Relaxed structures: Mn2TiSe4

In Mn2TiSe4, one Se atom in 20 (next to 3 Mn and 1 Ti) was replaced by Sb or I. All runs used one cell of 35 atoms, in which the atoms and the lattice relaxed.

Mn2TiSe4 (P1), spin-polarized, relaxed in r2SCAN:
35
Lattice="6.8952 5.5489 0.0158 -3.8852 5.5509 -5.8771 -3.0116 7.3986 5.858" pbc="T T T"
Se -3.027 7.4 -4.297
Ti 1.514 9.249 -3.363
Ti 1.513 12.949 -3.364
Se -0.677 5.55 -1.837
Se -0.677 9.25 -1.838
Se -0.678 12.95 -1.839
Mn -2.584 7.401 -1.712
Mn 4.311 9.25 -1.696
Mn -2.585 11.1 -1.713
Se 2.337 7.4 -1.586
Se -4.558 9.25 -1.603
Se 2.337 11.1 -1.587
Mn -6.76 12.949 -0.056
Mn 0.137 3.699 -0.037
Mn 0.136 7.399 -0.038
Mn 0.136 11.099 -0.039
Mn 0.136 14.798 -0.039
Se 4.507 5.548 1.022
Se -2.389 7.399 1.004
Se 4.507 9.248 1.021
Se -2.389 11.099 1.004
Se -2.389 14.798 1.003
Se 0.858 5.549 1.579
Se 0.858 9.249 1.579
Se 0.858 12.948 1.578
Se 0.857 16.648 1.577
Ti -1.497 5.549 2.497
Ti -1.497 9.248 2.496
Ti -1.498 12.948 2.495
Se -3.688 9.249 4.021
Se 3.207 11.099 4.038
Mn 1.3 9.249 4.164
Mn 1.3 12.949 4.163
Se -0.674 7.399 4.273
Se -0.674 11.099 4.272

Mn2TiSe4 (P1), spin-polarized, relaxed in PBEsol:
35
Lattice="6.541 5.2288 0.0488 -3.7128 5.2285 -5.5129 -2.8287 6.9726 5.4658" pbc="T T T"
Mn 2.786 10.458 -5.378
Se -2.651 6.972 -4.124
Ti 1.583 8.714 -3.242
Ti 1.583 12.2 -3.241
Se -0.629 5.229 -1.651
Se -0.629 8.715 -1.651
Se -0.63 12.201 -1.65
Mn -2.521 6.972 -1.631
Mn 4.02 8.715 -1.583
Mn -2.521 10.458 -1.631
Se 2.113 6.972 -1.368
Se -4.428 8.715 -1.416
Se 2.113 10.458 -1.367
Mn -0.043 3.486 0.087
Mn -0.043 6.972 0.087
Mn -0.043 10.458 0.088
Mn -0.043 13.944 0.088
Se 4.187 5.229 0.905
Se -2.354 6.972 0.857
Se 4.187 8.715 0.905
Se -2.354 10.458 0.857
Se -2.354 13.944 0.857
Se 1.061 5.229 1.389
Se 1.061 8.715 1.389
Se 1.061 12.201 1.39
Se 1.061 15.687 1.39
Ti -1.245 5.229 2.223
Ti -1.245 8.715 2.224
Ti -1.246 12.201 2.224
Se -3.458 8.716 3.814
Mn 1.192 8.715 3.883
Se 3.083 10.458 3.863
Mn 1.192 12.201 3.883
Se -0.715 6.973 4.097
Se -0.715 10.459 4.098

Sb substituting for Se (next to 3 Mn and 1 Ti) in Mn2TiSe4 (P1), 1 in 20, spin-polarized, relaxed in PBEsol:
35
Lattice="6.5378 5.2282 0.036 -3.7014 5.2291 -5.5477 -2.8376 6.9714 5.5109" pbc="T T T"
Mn 2.787 10.408 -5.464
Sb -2.442 6.975 -4.148
Ti 1.579 8.725 -3.258
Ti 1.551 12.189 -3.201
Se -0.677 5.264 -1.704
Se -0.634 8.714 -1.658
Se -0.642 12.196 -1.659
Mn 4.016 8.693 -1.598
Mn -2.511 10.456 -1.639
Mn -2.538 6.98 -1.549
Se 2.107 6.97 -1.39
Se -4.393 8.709 -1.417
Se 2.121 10.458 -1.365
Mn -0.053 3.539 0.049
Mn -0.064 6.949 0.084
Mn -0.047 10.459 0.094
Mn -0.027 13.96 0.082
Se -2.363 13.961 0.839
Se 4.199 5.238 0.895
Se -2.367 6.961 0.903
Se 4.198 8.693 0.899
Se -2.36 10.459 0.866
Se 1.06 5.224 1.396
Se 1.048 8.7 1.392
Se 1.044 12.209 1.407
Se 1.052 15.694 1.409
Ti -1.246 5.203 2.242
Ti -1.253 8.72 2.246
Ti -1.268 12.216 2.241
Se 3.056 10.426 3.839
Se -3.458 8.717 3.852
Mn 1.174 8.715 3.881
Mn 1.186 12.213 3.905
Se -0.717 6.966 4.112
Se -0.731 10.47 4.112

I substituting for Se (next to 3 Mn and 1 Ti) in Mn2TiSe4 (P1), 1 in 20, spin-polarized, relaxed in r2SCAN:
35
Lattice="6.942 5.5806 0.0429 -3.9327 5.5807 -5.959 -3.0004 7.4298 5.8996" pbc="T T T"
I -2.84 7.439 -4.396
Ti 1.548 9.255 -3.373
Ti 1.346 12.916 -3.283
Se -0.711 5.639 -1.88
Se -0.735 12.992 -1.877
Se -0.675 9.313 -1.821
Se -4.601 9.28 -1.67
Mn 4.35 9.305 -1.725
Mn -2.635 11.133 -1.73
Se 2.362 7.441 -1.602
Se 2.36 11.178 -1.596
Mn -2.639 7.469 -1.494
Mn 0.101 3.845 -0.149
Mn 0.154 14.877 -0.061
Mn 0.151 7.454 -0.024
Mn 0.127 11.137 -0.031
Se 4.607 5.575 1.031
Se -2.396 11.177 1.014
Se -2.356 14.891 0.958
Se -2.379 7.439 1.098
Se 4.609 9.257 1.05
Se 0.872 5.595 1.59
Se 0.855 9.298 1.605
Se 0.863 13.011 1.553
Se 0.879 16.715 1.579
Ti -1.473 5.517 2.485
Ti -1.495 9.401 2.516
Ti -1.48 13.11 2.509
Se -3.689 9.297 4.043
Se 3.231 11.09 4.025
Mn 1.35 13.008 4.15
Mn 1.288 9.277 4.203
Se -0.672 7.405 4.282
Se -0.657 11.17 4.282
Mn -2.895 7.294 5.737

I substituting for Se (next to 3 Mn and 1 Ti) in Mn2TiSe4 (P1), 1 in 20, spin-polarized, relaxed in PBEsol:
35
Lattice="6.5862 5.2548 0.0474 -3.7363 5.2536 -5.5756 -2.8495 7.0071 5.5313" pbc="T T T"
Mn 2.749 10.421 -5.508
I -2.505 7.019 -4.138
Ti 1.604 8.754 -3.267
Ti 1.54 12.249 -3.233
Se -0.665 5.283 -1.7
Mn -2.531 10.515 -1.654
Se -0.622 12.258 -1.663
Se -0.635 8.775 -1.642
Mn 4.04 8.75 -1.594
Mn -2.551 7.02 -1.47
Se 2.13 7.001 -1.396
Se -4.45 8.759 -1.424
Se 2.128 10.503 -1.37
Mn -0.107 3.585 0.031
Mn -0.084 7.004 0.085
Mn -0.036 10.521 0.092
Mn 0.011 14.008 0.068
Se -2.27 14.018 0.82
Se 4.201 5.242 0.928
Se 4.194 8.747 0.928
Se -2.352 10.527 0.864
Se -2.387 7.009 0.953
Se 1.04 5.283 1.406
Se 1.039 8.753 1.389
Se 1.067 12.255 1.409
Se 1.061 15.748 1.422
Ti -1.236 12.27 2.243
Ti -1.261 5.228 2.256
Ti -1.256 8.787 2.257
Se -3.5 8.765 3.848
Mn 1.191 8.74 3.882
Se 3.085 10.455 3.86
Mn 1.211 12.261 3.924
Se -0.702 6.997 4.101
Se -0.695 10.528 4.107
